Relaxed structures from a DFT study of the fcc Cu(111) / CrB-type ZrAl(001) junction

They can include metastable forms and reference structures, such as a clean host or a free molecule. Learned potentials proposed many of the starting structures, and made any amorphous part.

The stack (Al30Cu100Zr30), relaxed in r2SCAN under constraints:
160
Lattice="10.1108 0 0 3.581 10.926 0 0 0 33" pbc="T T F"
Cu 2.616 1.451 6.5
Cu 5.144 1.451 6.5
Cu 7.671 1.451 6.5
Cu 10.199 1.451 6.5
Cu 1.31 3.636 6.5
Cu 3.838 3.636 6.5
Cu 6.365 3.636 6.5
Cu 8.893 3.636 6.5
Cu 2.532 5.822 6.5
Cu 5.059 5.822 6.5
Cu 7.587 5.822 6.5
Cu 10.115 5.822 6.5
Cu 3.753 8.007 6.5
Cu 6.281 8.007 6.5
Cu 8.809 8.007 6.5
Cu 11.337 8.007 6.5
Cu 4.975 10.192 6.5
Cu 7.503 10.192 6.5
Cu 10.031 10.192 6.5
Cu 12.558 10.192 6.5
Cu 1.343 0.724 8.566
Cu 3.871 0.724 8.566
Cu 6.398 0.724 8.566
Cu 8.926 0.724 8.566
Cu 2.565 2.909 8.566
Cu 5.092 2.909 8.566
Cu 7.62 2.909 8.566
Cu 10.148 2.909 8.566
Cu 3.786 5.094 8.566
Cu 6.314 5.094 8.566
Cu 8.842 5.094 8.566
Cu 11.369 5.094 8.566
Cu 2.48 7.28 8.566
Cu 5.008 7.28 8.566
Cu 7.536 7.28 8.566
Cu 10.064 7.28 8.566
Cu 3.702 9.465 8.566
Cu 6.23 9.465 8.566
Cu 8.758 9.465 8.566
Cu 11.285 9.465 8.566
Cu 1.296 2.18 10.59
Cu 3.804 2.192 10.595
Cu 6.35 2.196 10.595
Cu 8.894 2.192 10.59
Cu 2.534 4.371 10.624
Cu 10.095 4.376 10.624
Cu 3.755 6.538 10.65
Cu 11.327 6.551 10.645
Cu 4.965 8.716 10.627
Cu 7.503 8.714 10.627
Cu 10.022 8.712 10.637
Cu 12.541 8.708 10.63
Cu 3.666 10.896 10.609
Cu 6.176 10.904 10.612
Cu 8.705 10.91 10.599
Cu 11.25 10.908 10.601
Cu 5.058 4.354 10.666
Cu 7.563 4.361 10.66
Cu 6.27 6.534 10.66
Cu 8.787 6.548 10.654
Cu 2.522 1.437 12.64
Cu 10.153 1.427 12.616
Cu 5.05 1.482 12.568
Cu 7.637 1.489 12.567
Cu 1.257 3.625 12.633
Cu 9.967 10.197 12.629
Cu 3.778 3.613 12.738
Cu 8.836 3.638 12.709
Cu 2.478 5.823 12.703
Cu 10.047 5.854 12.694
Cu 3.679 7.99 12.718
Cu 6.226 7.995 12.701
Cu 4.909 10.139 12.703
Cu 7.418 10.169 12.653
Cu 12.51 10.156 12.654
Cu 6.314 3.597 12.826
Cu 5.005 5.778 12.765
Cu 7.526 5.802 12.762
Cu 8.764 8.011 12.767
Cu 11.255 8.005 12.779
Cu 6.349 0.896 14.489
Cu 3.851 0.781 14.601
Cu 8.832 0.751 14.59
Cu 1.282 0.642 14.734
Cu 10.156 2.799 14.681
Cu 11.287 5.031 14.654
Cu 8.715 9.641 14.737
Cu 11.175 9.617 14.742
Cu 2.456 2.814 14.773
Cu 3.641 5.051 14.84
Cu 8.909 5.088 14.784
Cu 4.951 7.284 14.752
Cu 7.499 7.303 14.8
Cu 3.583 9.454 14.849
Cu 6.207 9.475 14.849
Cu 6.307 5.076 14.916
Cu 12.485 7.261 14.851
Cu 5.002 2.905 14.992
Cu 7.683 2.896 15.01
Cu 9.945 7.505 15.468
Al 3.33 3.456 16.935
Al 9.568 3.466 16.9
Al 7.98 8.828 16.875
Al 11.857 8.764 16.871
Al 4.876 8.896 16.928
Zr 6.337 0.407 17.014
Al 6.365 3.45 17.002
Zr 2.959 0.507 17.079
Zr 9.721 0.49 17.067
Zr 11.533 5.839 17.145
Zr 4.784 5.991 17.14
Zr 8.056 5.934 17.161
Zr 9.891 7.879 19.022
Zr 1.359 2.464 19.07
Al 4.856 10.42 19.149
Al 8.244 10.369 19.113
Al 11.594 10.368 19.104
Zr 4.747 2.378 19.195
Zr 8.065 2.398 19.154
Al 3.121 4.916 19.185
Al 6.408 4.923 19.215
Al 9.783 4.921 19.164
Zr 3.171 7.871 19.193
Zr 6.496 7.879 19.2
Zr 2.989 0.438 21.279
Zr 6.347 0.444 21.287
Zr 9.695 0.438 21.28
Al 3.028 3.363 21.284
Al 6.425 3.371 21.306
Al 9.802 3.364 21.272
Zr 4.759 5.919 21.331
Zr 8.138 5.908 21.308
Zr 11.501 5.903 21.285
Al 8.257 8.831 21.266
Al 11.541 8.83 21.264
Al 4.837 8.86 21.297
Zr 1.356 2.39 23.416
Zr 4.726 2.39 23.416
Zr 8.096 2.39 23.416
Al 3.068 4.908 23.416
Al 6.438 4.908 23.416
Al 9.808 4.908 23.416
Zr 3.146 7.853 23.416
Zr 6.516 7.853 23.416
Zr 9.887 7.853 23.416
Al 4.858 10.371 23.416
Al 8.228 10.371 23.416
Al 11.599 10.371 23.416
Zr 2.971 0.41 25.553
Zr 6.341 0.41 25.553
Zr 9.711 0.41 25.553
Al 3.049 3.356 25.553
Al 6.42 3.356 25.553
Al 9.79 3.356 25.553
Zr 4.761 5.873 25.553
Zr 8.132 5.873 25.553
Zr 11.502 5.873 25.553
Al 4.84 8.819 25.553
Al 8.21 8.819 25.553
Al 11.58 8.819 25.553

The stack (Al30Cu100Zr30), relaxed in r2SCAN under constraints:
160
Lattice="10.1108 0 0 3.581 10.926 0 0 0 33" pbc="T T F"
Cu 2.616 1.451 6.5
Cu 5.144 1.451 6.5
Cu 7.671 1.451 6.5
Cu 10.199 1.451 6.5
Cu 1.31 3.636 6.5
Cu 3.838 3.636 6.5
Cu 6.365 3.636 6.5
Cu 8.893 3.636 6.5
Cu 2.532 5.822 6.5
Cu 5.059 5.822 6.5
Cu 7.587 5.822 6.5
Cu 10.115 5.822 6.5
Cu 3.753 8.007 6.5
Cu 6.281 8.007 6.5
Cu 8.809 8.007 6.5
Cu 11.337 8.007 6.5
Cu 4.975 10.192 6.5
Cu 7.503 10.192 6.5
Cu 10.031 10.192 6.5
Cu 12.558 10.192 6.5
Cu 1.343 0.724 8.566
Cu 3.871 0.724 8.566
Cu 6.398 0.724 8.566
Cu 8.926 0.724 8.566
Cu 2.565 2.909 8.566
Cu 5.092 2.909 8.566
Cu 7.62 2.909 8.566
Cu 10.148 2.909 8.566
Cu 3.786 5.094 8.566
Cu 6.314 5.094 8.566
Cu 8.842 5.094 8.566
Cu 11.369 5.094 8.566
Cu 2.48 7.28 8.566
Cu 5.008 7.28 8.566
Cu 7.536 7.28 8.566
Cu 10.064 7.28 8.566
Cu 3.702 9.465 8.566
Cu 6.23 9.465 8.566
Cu 8.758 9.465 8.566
Cu 11.285 9.465 8.566
Cu 1.3 2.161 10.633
Cu 3.819 2.157 10.626
Cu 6.353 2.164 10.625
Cu 8.892 2.162 10.624
Cu 5.057 4.347 10.607
Cu 2.529 4.358 10.595
Cu 7.564 4.354 10.61
Cu 10.092 4.36 10.593
Cu 3.756 6.57 10.589
Cu 6.266 6.558 10.592
Cu 8.771 6.57 10.594
Cu 11.32 6.573 10.594
Cu 7.504 8.746 10.629
Cu 4.954 8.752 10.629
Cu 6.187 10.924 10.647
Cu 10.029 8.727 10.672
Cu 12.534 8.734 10.667
Cu 3.649 10.92 10.658
Cu 8.724 10.911 10.652
Cu 11.241 10.907 10.66
Cu 3.789 3.612 12.646
Cu 8.804 3.624 12.648
Cu 1.243 3.658 12.617
Cu 5.013 5.806 12.617
Cu 7.491 5.815 12.639
Cu 2.499 5.87 12.556
Cu 10.016 5.863 12.558
Cu 6.226 8.006 12.644
Cu 5.063 1.444 12.712
Cu 7.615 1.449 12.694
Cu 6.297 3.589 12.702
Cu 3.694 8.017 12.725
Cu 8.748 7.995 12.748
Cu 4.912 10.23 12.708
Cu 7.442 10.2 12.713
Cu 2.531 1.462 12.769
Cu 10.156 1.467 12.762
Cu 9.975 10.159 12.767
Cu 12.498 10.182 12.766
Cu 11.285 7.973 12.85
Cu 11.319 5.297 14.473
Cu 3.68 5.133 14.582
Cu 8.828 5.165 14.596
Cu 6.336 0.769 14.741
Cu 2.443 3.082 14.721
Cu 10.108 3.111 14.722
Cu 6.251 5.019 14.733
Cu 5.012 7.168 14.692
Cu 6.148 9.396 14.69
Cu 3.748 0.733 14.844
Cu 8.889 0.781 14.791
Cu 4.959 2.92 14.848
Cu 7.601 2.944 14.85
Cu 7.43 7.19 14.778
Cu 3.764 9.484 14.795
Cu 8.614 9.454 14.842
Cu 11.271 9.483 14.921
Cu 9.964 7.293 15.022
Cu 2.548 7.281 15.063
Cu 1.216 1 15.472
Al 3.147 2.295 16.862
Al 6.259 2.438 16.931
Al 9.348 2.354 16.869
Al 4.465 7.936 16.894
Al 8.267 7.923 16.934
Zr 11.298 4.869 17.008
Al 11.316 7.914 17.007
Zr 4.577 4.957 17.062
Zr 7.921 4.972 17.076
Zr 9.743 10.455 17.137
Zr 6.389 10.308 17.159
Zr 13.019 10.385 17.16
Zr 1.161 1.416 19.012
Al 2.865 3.904 19.097
Al 9.626 3.902 19.107
Al 6.238 3.956 19.148
Zr 2.92 6.862 19.14
Zr 6.324 6.925 19.076
Zr 4.554 1.405 19.193
Zr 7.877 1.412 19.198
Zr 9.706 6.835 19.189
Al 4.633 9.382 19.166
Al 8.09 9.376 19.188
Al 11.367 9.383 19.213
Al 2.809 2.365 21.26
Al 6.219 2.395 21.297
Al 9.641 2.364 21.263
Zr 4.545 4.898 21.278
Zr 7.953 4.897 21.278
Zr 11.31 4.903 21.283
Al 4.649 7.823 21.271
Al 7.994 7.823 21.285
Al 11.389 7.828 21.302
Zr 6.353 10.362 21.283
Zr 9.724 10.38 21.333
Zr 13.098 10.368 21.308
Zr 1.157 1.386 23.414
Zr 4.527 1.386 23.414
Zr 7.898 1.386 23.414
Al 2.869 3.904 23.414
Al 6.239 3.904 23.414
Al 9.61 3.904 23.414
Zr 2.948 6.849 23.414
Zr 6.318 6.849 23.414
Zr 9.688 6.849 23.414
Al 4.66 9.367 23.414
Al 8.03 9.367 23.414
Al 11.4 9.367 23.414
Al 2.851 2.351 25.551
Al 6.221 2.351 25.551
Al 9.591 2.351 25.551
Zr 4.563 4.869 25.551
Zr 7.933 4.869 25.551
Zr 11.303 4.869 25.551
Al 4.641 7.814 25.551
Al 8.012 7.814 25.551
Al 11.382 7.814 25.551
Zr 6.353 10.332 25.551
Zr 9.724 10.332 25.551
Zr 13.094 10.332 25.551

The stack (Al30Cu100Zr30), relaxed in r2SCAN under constraints:
160
Lattice="10.1108 0 0 3.581 10.926 0 0 0 33" pbc="T T F"
Cu 2.616 1.451 6.5
Cu 5.144 1.451 6.5
Cu 7.671 1.451 6.5
Cu 10.199 1.451 6.5
Cu 1.31 3.636 6.5
Cu 3.838 3.636 6.5
Cu 6.365 3.636 6.5
Cu 8.893 3.636 6.5
Cu 2.532 5.822 6.5
Cu 5.059 5.822 6.5
Cu 7.587 5.822 6.5
Cu 10.115 5.822 6.5
Cu 3.753 8.007 6.5
Cu 6.281 8.007 6.5
Cu 8.809 8.007 6.5
Cu 11.337 8.007 6.5
Cu 4.975 10.192 6.5
Cu 7.503 10.192 6.5
Cu 10.031 10.192 6.5
Cu 12.558 10.192 6.5
Cu 1.343 0.724 8.566
Cu 3.871 0.724 8.566
Cu 6.398 0.724 8.566
Cu 8.926 0.724 8.566
Cu 2.565 2.909 8.566
Cu 5.092 2.909 8.566
Cu 7.62 2.909 8.566
Cu 10.148 2.909 8.566
Cu 3.786 5.094 8.566
Cu 6.314 5.094 8.566
Cu 8.842 5.094 8.566
Cu 11.369 5.094 8.566
Cu 2.48 7.28 8.566
Cu 5.008 7.28 8.566
Cu 7.536 7.28 8.566
Cu 10.064 7.28 8.566
Cu 3.702 9.465 8.566
Cu 6.23 9.465 8.566
Cu 8.758 9.465 8.566
Cu 11.285 9.465 8.566
Cu 1.301 2.156 10.633
Cu 3.822 2.151 10.626
Cu 6.356 2.158 10.626
Cu 8.893 2.157 10.624
Cu 5.058 4.34 10.606
Cu 7.567 4.348 10.61
Cu 2.53 4.352 10.598
Cu 10.096 4.354 10.596
Cu 3.756 6.563 10.589
Cu 6.268 6.551 10.59
Cu 8.775 6.563 10.595
Cu 11.323 6.568 10.596
Cu 4.956 8.747 10.627
Cu 7.506 8.741 10.626
Cu 6.188 10.918 10.647
Cu 10.03 8.723 10.669
Cu 12.535 8.731 10.662
Cu 3.65 10.916 10.657
Cu 8.726 10.906 10.652
Cu 11.243 10.903 10.66
Cu 1.247 3.642 12.623
Cu 3.792 3.597 12.648
Cu 8.808 3.613 12.648
Cu 5.014 5.792 12.612
Cu 7.494 5.807 12.637
Cu 2.502 5.857 12.563
Cu 10.022 5.852 12.562
Cu 6.229 7.995 12.636
Cu 5.069 1.432 12.715
Cu 7.617 1.438 12.699
Cu 6.3 3.581 12.699
Cu 3.695 8.006 12.711
Cu 8.751 7.983 12.743
Cu 4.912 10.222 12.704
Cu 7.447 10.188 12.711
Cu 2.535 1.45 12.768
Cu 10.155 1.455 12.762
Cu 11.287 7.962 12.841
Cu 9.979 10.146 12.767
Cu 12.498 10.171 12.763
Cu 11.322 5.272 14.48
Cu 3.692 5.111 14.585
Cu 8.826 5.151 14.592
Cu 6.342 0.735 14.748
Cu 2.453 3.058 14.73
Cu 10.11 3.089 14.729
Cu 6.259 5.007 14.729
Cu 5.014 7.157 14.673
Cu 6.145 9.388 14.676
Cu 3.756 0.709 14.84
Cu 8.894 0.751 14.798
Cu 4.974 2.898 14.849
Cu 7.604 2.921 14.847
Cu 7.431 7.181 14.777
Cu 8.616 9.427 14.844
Cu 3.766 9.455 14.782
Cu 11.282 9.449 14.919
Cu 9.972 7.272 15.012
Cu 2.557 7.255 15.056
Cu 1.228 0.959 15.469
Al 3.156 2.243 16.865
Al 9.378 2.295 16.87
Al 6.277 2.374 16.928
Al 4.494 7.877 16.892
Al 8.292 7.862 16.937
Zr 11.321 4.811 17.008
Al 11.329 7.854 17.006
Zr 4.597 4.897 17.062
Zr 7.944 4.909 17.073
Zr 9.766 10.394 17.138
Zr 6.415 10.253 17.152
Zr 13.041 10.325 17.158
Zr 1.184 1.355 19.017
Al 2.887 3.845 19.099
Al 9.649 3.842 19.108
Al 6.261 3.894 19.147
Zr 2.943 6.804 19.138
Zr 6.347 6.863 19.075
Zr 4.575 1.346 19.192
Zr 7.9 1.352 19.197
Zr 9.728 6.775 19.192
Al 4.66 9.322 19.163
Al 8.109 9.316 19.188
Al 11.391 9.323 19.213
Al 2.834 2.305 21.261
Al 6.242 2.335 21.296
Al 9.662 2.305 21.263
Zr 4.569 4.838 21.278
Zr 7.976 4.836 21.277
Zr 11.333 4.843 21.284
Al 4.673 7.763 21.27
Al 8.016 7.763 21.285
Al 11.414 7.768 21.301
Zr 6.376 10.302 21.284
Zr 9.747 10.319 21.332
Zr 13.123 10.308 21.307
Zr 1.181 1.325 23.415
Zr 4.551 1.325 23.415
Zr 7.922 1.325 23.415
Al 2.893 3.842 23.415
Al 6.263 3.842 23.415
Al 9.634 3.842 23.415
Zr 2.971 6.788 23.415
Zr 6.342 6.788 23.415
Zr 9.712 6.788 23.415
Al 4.684 9.305 23.415
Al 8.054 9.305 23.415
Al 11.424 9.305 23.415
Al 2.875 2.29 25.551
Al 6.245 2.29 25.551
Al 9.615 2.29 25.551
Zr 4.587 4.808 25.551
Zr 7.957 4.808 25.551
Zr 11.327 4.808 25.551
Al 4.665 7.753 25.551
Al 8.036 7.753 25.551
Al 11.406 7.753 25.551
Zr 6.377 10.271 25.551
Zr 9.748 10.271 25.551
Zr 13.118 10.271 25.551

The stack (Al30Cu99Zr30), relaxed in r2SCAN under constraints:
159
Lattice="10.1108 0 0 3.581 10.926 0 0 0 33" pbc="T T F"
Cu 2.616 1.451 6.5
Cu 5.144 1.451 6.5
Cu 7.671 1.451 6.5
Cu 10.199 1.451 6.5
Cu 1.31 3.636 6.5
Cu 3.838 3.636 6.5
Cu 6.365 3.636 6.5
Cu 8.893 3.636 6.5
Cu 2.532 5.822 6.5
Cu 5.059 5.822 6.5
Cu 7.587 5.822 6.5
Cu 10.115 5.822 6.5
Cu 3.753 8.007 6.5
Cu 6.281 8.007 6.5
Cu 8.809 8.007 6.5
Cu 11.337 8.007 6.5
Cu 4.975 10.192 6.5
Cu 7.503 10.192 6.5
Cu 10.031 10.192 6.5
Cu 12.558 10.192 6.5
Cu 1.343 0.724 8.566
Cu 3.871 0.724 8.566
Cu 6.398 0.724 8.566
Cu 8.926 0.724 8.566
Cu 2.565 2.909 8.566
Cu 5.092 2.909 8.566
Cu 7.62 2.909 8.566
Cu 10.148 2.909 8.566
Cu 3.786 5.094 8.566
Cu 6.314 5.094 8.566
Cu 8.842 5.094 8.566
Cu 11.369 5.094 8.566
Cu 2.48 7.28 8.566
Cu 5.008 7.28 8.566
Cu 7.536 7.28 8.566
Cu 10.064 7.28 8.566
Cu 3.702 9.465 8.566
Cu 6.23 9.465 8.566
Cu 8.758 9.465 8.566
Cu 11.285 9.465 8.566
Cu 1.302 2.16 10.638
Cu 3.818 2.164 10.629
Cu 6.354 2.166 10.622
Cu 8.893 2.156 10.624
Cu 2.525 4.358 10.603
Cu 5.055 4.358 10.614
Cu 7.564 4.355 10.61
Cu 10.092 4.354 10.601
Cu 3.753 6.566 10.587
Cu 6.266 6.572 10.605
Cu 8.774 6.558 10.588
Cu 11.315 6.561 10.585
Cu 7.493 8.749 10.631
Cu 10.024 8.725 10.64
Cu 12.54 8.729 10.646
Cu 4.961 8.757 10.647
Cu 8.723 10.912 10.641
Cu 2.604 0.003 10.657
Cu 3.659 10.914 10.669
Cu 11.245 10.902 10.651
Cu 1.238 3.639 12.635
Cu 5.014 5.837 12.626
Cu 7.488 5.813 12.636
Cu 10.012 5.845 12.575
Cu 2.487 5.867 12.561
Cu 5.068 1.44 12.697
Cu 7.607 1.424 12.687
Cu 3.783 3.622 12.655
Cu 6.295 3.597 12.691
Cu 8.799 3.607 12.65
Cu 3.711 8.018 12.705
Cu 8.732 7.986 12.694
Cu 6.224 8.065 12.715
Cu 9.969 10.136 12.733
Cu 7.435 10.206 12.715
Cu 10.151 1.449 12.762
Cu 2.537 1.466 12.789
Cu 11.274 7.973 12.756
Cu 4.949 10.24 12.77
Cu 12.515 10.152 12.756
Cu 11.317 5.242 14.499
Cu 8.798 5.123 14.617
Cu 3.692 5.152 14.582
Cu 6.313 0.655 14.728
Cu 10.073 3.053 14.735
Cu 6.229 5.018 14.731
Cu 5.045 7.215 14.716
Cu 7.414 7.176 14.723
Cu 3.769 0.675 14.816
Cu 8.86 0.685 14.763
Cu 4.976 2.885 14.804
Cu 7.555 2.869 14.823
Cu 2.455 3.058 14.768
Cu 3.918 9.421 14.794
Cu 8.506 9.368 14.778
Cu 2.508 7.292 14.872
Cu 9.958 7.263 14.87
Cu 11.249 9.405 14.869
Cu 1.167 0.902 15.382
Zr 6.225 9.803 16.647
Al 3.026 1.962 16.829
Al 9.303 2.128 16.838
Al 6.189 2.151 16.878
Al 4.152 7.581 16.872
Al 8.317 7.61 16.867
Al 11.282 7.651 16.942
Zr 4.471 4.634 17.04
Zr 11.203 4.616 16.988
Zr 7.832 4.684 17.06
Zr 12.937 10.145 17.094
Zr 9.65 10.177 17.076
Zr 1.081 1.116 18.965
Zr 6.215 6.613 18.961
Al 4.656 9.122 19.031
Al 7.826 9.143 19.031
Zr 4.469 1.142 19.144
Zr 7.792 1.146 19.144
Al 2.756 3.6 19.055
Al 9.545 3.632 19.074
Al 6.149 3.66 19.105
Zr 2.817 6.573 19.137
Zr 9.614 6.59 19.148
Al 11.289 9.113 19.149
Al 2.715 2.09 21.203
Al 6.133 2.115 21.241
Al 9.549 2.089 21.205
Zr 4.452 4.619 21.213
Zr 7.857 4.633 21.218
Zr 11.219 4.635 21.231
Al 4.593 7.559 21.191
Al 7.857 7.567 21.192
Al 11.285 7.574 21.246
Zr 9.583 10.092 21.22
Zr 13.046 10.089 21.207
Zr 6.252 10.113 21.262
Zr 1.062 1.117 23.348
Zr 4.432 1.117 23.348
Zr 7.802 1.117 23.348
Al 2.774 3.634 23.348
Al 6.144 3.634 23.348
Al 9.514 3.634 23.348
Zr 2.852 6.58 23.348
Zr 6.223 6.58 23.348
Zr 9.593 6.58 23.348
Al 4.564 9.097 23.348
Al 7.935 9.097 23.348
Al 11.305 9.097 23.348
Al 2.756 2.082 25.484
Al 6.126 2.082 25.484
Al 9.496 2.082 25.484
Zr 4.468 4.599 25.484
Zr 7.838 4.599 25.484
Zr 11.208 4.599 25.484
Al 4.546 7.545 25.484
Al 7.916 7.545 25.484
Al 11.287 7.545 25.484
Zr 6.258 10.062 25.484
Zr 9.628 10.062 25.484
Zr 12.999 10.062 25.484

The stack (Al30Cu98Zr30), relaxed in r2SCAN under constraints:
158
Lattice="10.1108 0 0 3.581 10.926 0 0 0 33" pbc="T T F"
Cu 2.616 1.451 6.5
Cu 5.144 1.451 6.5
Cu 7.671 1.451 6.5
Cu 10.199 1.451 6.5
Cu 1.31 3.636 6.5
Cu 3.838 3.636 6.5
Cu 6.365 3.636 6.5
Cu 8.893 3.636 6.5
Cu 2.532 5.822 6.5
Cu 5.059 5.822 6.5
Cu 7.587 5.822 6.5
Cu 10.115 5.822 6.5
Cu 3.753 8.007 6.5
Cu 6.281 8.007 6.5
Cu 8.809 8.007 6.5
Cu 11.337 8.007 6.5
Cu 4.975 10.192 6.5
Cu 7.503 10.192 6.5
Cu 10.031 10.192 6.5
Cu 12.558 10.192 6.5
Cu 1.343 0.724 8.566
Cu 3.871 0.724 8.566
Cu 6.398 0.724 8.566
Cu 8.926 0.724 8.566
Cu 2.565 2.909 8.566
Cu 5.092 2.909 8.566
Cu 7.62 2.909 8.566
Cu 10.148 2.909 8.566
Cu 3.786 5.094 8.566
Cu 6.314 5.094 8.566
Cu 8.842 5.094 8.566
Cu 11.369 5.094 8.566
Cu 2.48 7.28 8.566
Cu 5.008 7.28 8.566
Cu 7.536 7.28 8.566
Cu 10.064 7.28 8.566
Cu 3.702 9.465 8.566
Cu 6.23 9.465 8.566
Cu 8.758 9.465 8.566
Cu 11.285 9.465 8.566
Cu 5.124 0.005 10.645
Cu 1.309 2.165 10.588
Cu 3.838 2.184 10.618
Cu 6.335 2.179 10.618
Cu 8.86 2.157 10.587
Cu 10.104 4.328 10.615
Cu 2.51 4.374 10.623
Cu 5.048 4.393 10.615
Cu 7.586 4.356 10.603
Cu 8.805 6.535 10.615
Cu 11.331 6.532 10.638
Cu 6.273 6.556 10.636
Cu 7.481 8.739 10.63
Cu 10.024 8.73 10.624
Cu 12.557 8.712 10.645
Cu 3.652 10.898 10.613
Cu 6.186 10.911 10.628
Cu 11.228 10.906 10.623
Cu 3.744 6.56 10.67
Cu 4.955 8.719 10.652
Cu 10.124 1.447 12.582
Cu 2.598 1.472 12.645
Cu 3.798 3.687 12.64
Cu 6.289 3.668 12.64
Cu 8.738 7.968 12.645
Cu 7.539 1.447 12.659
Cu 1.287 3.576 12.677
Cu 8.8 3.551 12.67
Cu 10.063 5.708 12.664
Cu 7.532 5.777 12.665
Cu 6.214 7.995 12.726
Cu 11.265 7.964 12.693
Cu 4.905 10.185 12.683
Cu 7.444 10.201 12.713
Cu 9.928 10.19 12.694
Cu 12.466 10.174 12.676
Cu 5.071 1.509 12.781
Cu 2.505 5.827 12.759
Cu 5.017 5.864 12.758
Cu 3.69 7.997 12.845
Cu 1.3 0.872 14.598
Cu 8.837 0.862 14.615
Cu 10.113 2.923 14.733
Cu 5.061 4.408 14.695
Cu 8.652 4.897 14.715
Cu 11.472 4.953 14.72
Cu 9.941 7.045 14.666
Cu 7.46 7.082 14.719
Cu 11.154 9.448 14.706
Cu 6.159 9.452 14.736
Cu 3.804 0.721 14.814
Cu 7.185 2.918 14.78
Cu 2.881 2.973 14.77
Cu 8.68 9.281 14.763
Cu 3.596 9.598 14.793
Cu 6.3 0.678 14.856
Cu 12.39 7.262 14.958
Cu 4.952 7.107 15.054
Al 5.029 2.614 16.408
Al 1.487 2.809 16.746
Al 8.608 2.801 16.738
Zr 3.366 5.256 16.736
Zr 6.718 5.233 16.752
Al 3.541 8.25 16.825
Al 6.747 8.215 16.775
Al 10.31 8.279 16.762
Zr 10.109 5.356 16.982
Zr 5.156 10.773 16.984
Zr 11.969 10.758 16.989
Zr 8.526 10.654 17.079
Zr 3.352 1.771 18.874
Zr 6.692 1.784 18.859
Al 5.035 4.26 18.872
Zr 10.086 1.788 19.022
Al 1.77 4.302 18.952
Al 8.34 4.318 18.952
Zr 5.131 7.179 18.98
Zr 11.909 7.232 18.988
Zr 8.505 7.278 18.963
Al 3.506 9.736 19.036
Al 6.774 9.715 19.028
Al 10.295 9.736 19.024
Al 1.719 2.739 21.09
Al 5.04 2.721 21.063
Al 8.352 2.74 21.085
Zr 10.123 5.246 21.074
Zr 3.413 5.269 21.117
Zr 6.715 5.263 21.115
Al 3.472 8.186 21.123
Al 6.82 8.181 21.116
Al 10.21 8.182 21.114
Zr 8.542 10.717 21.096
Zr 11.927 10.737 21.14
Zr 5.171 10.742 21.151
Zr 3.346 1.746 23.234
Zr 6.716 1.746 23.234
Zr 10.087 1.746 23.234
Al 1.688 4.264 23.234
Al 5.058 4.264 23.234
Al 8.429 4.264 23.234
Zr 5.137 7.209 23.234
Zr 8.507 7.209 23.234
Zr 11.877 7.209 23.234
Al 3.478 9.727 23.234
Al 6.849 9.727 23.234
Al 10.219 9.727 23.234
Al 1.67 2.711 25.371
Al 5.04 2.711 25.371
Al 8.41 2.711 25.371
Zr 3.382 5.229 25.371
Zr 6.752 5.229 25.371
Zr 10.122 5.229 25.371
Al 3.46 8.174 25.371
Al 6.83 8.174 25.371
Al 10.201 8.174 25.371
Zr 5.172 10.692 25.371
Zr 8.542 10.692 25.371
Zr 11.913 10.692 25.371
